Relaxed point defects in Sr3Ga2V3O12 (Ia-3d)

Each is one defect in a periodic cell, named by the atoms that it adds and removes. Nearby atoms may have rearranged, and its site needn't be the most stable one. Unless it was free, the lattice is the bulk crystal's, which may come from another functional.

One Ga vacancy (Ga7O48Sr12V12, net moment 9 μB), relaxed in r2SCAN:
79
Lattice="6.3337 6.3337 -6.3337 6.3337 6.3337 6.3337 6.3337 -6.3337 6.3337" pbc="T T T"
O 7.58 3.689 -3.63
Sr 7.859 6.337 -3.222
O 9.887 5.053 -2.596
O 5.829 5.752 -1.833
Sr 6.286 3.176 -1.529
O 3.72 3.603 -1.292
O 8.846 2.736 -1.241
O 10.07 9.11 -1.249
O 10.54 0.672 -0.627
O 8.229 6.814 -0.572
O 12.024 4.496 -0.402
Sr 3.097 1.53 -0.019
V 9.366 1.639 0.009
Sr 9.509 4.791 0.003
Ga 12.644 6.28 0.01
V 9.498 7.961 0.009
O 5.761 1.915 0.494
O 6.9 4.461 0.485
O 8.172 0.505 0.602
O 10.783 6.838 0.589
O 12.019 10.56 0.682
O 2.148 -0.553 0.761
O 9.998 2.649 1.28
Sr 12.65 3.108 1.539
V 6.323 3.186 1.637
V 12.659 9.392 1.655
O 5.847 -0.548 1.898
O 13.146 5.755 1.926
O 11.999 0.663 2.138
O 9.139 5.024 2.527
O 10.007 -1.247 2.654
O 3.587 1.297 2.655
O 11.407 8.878 2.739
O 7.625 2.607 2.766
O 5.056 3.726 2.774
V 7.959 6.303 3.104
Ga 9.42 -3.194 3.203
V 4.71 0.014 3.185
Sr 7.875 0.017 3.191
Ga 9.469 3.23 3.222
Ga 15.841 3.183 3.194
Sr 11.113 6.298 3.196
V 14.281 6.329 3.196
V 11.033 0.01 3.301
O 7.63 -2.493 3.535
O 13.95 2.618 3.597
O 11.378 3.694 3.592
O 9.069 7.621 3.692
O 9.935 1.252 3.822
O 15.434 5.072 3.764
O 6.892 5.603 4.197
O 5.858 0.581 4.463
O 13.149 6.923 4.474
V 6.361 -3.075 4.728
V 12.676 3.176 4.736
Sr 6.365 3.24 4.826
O 8.961 3.584 5.076
O 10.821 5.895 5.715
O 7.07 -4.165 5.787
O 8.206 -0.465 5.783
O 12.098 1.883 5.851
O 13.257 4.452 5.875
Ga 12.6 6.328 6.336
V 9.487 -1.611 6.36
Ga 12.685 0.023 6.406
Sr 9.504 1.553 6.389
V 9.566 4.715 6.379
Sr 15.9 4.819 6.368
O 10.765 -0.476 6.921
O 6.912 1.849 6.874
O 8.959 -2.737 7.642
O 15.301 2.781 7.626
O 10.142 3.536 7.644
Sr 12.672 3.169 7.901
O 13.106 0.639 8.189
O 9.066 1.301 8.982
Ga 9.556 3.184 9.475
Sr 11.148 0.057 9.585
O 11.37 2.653 9.979
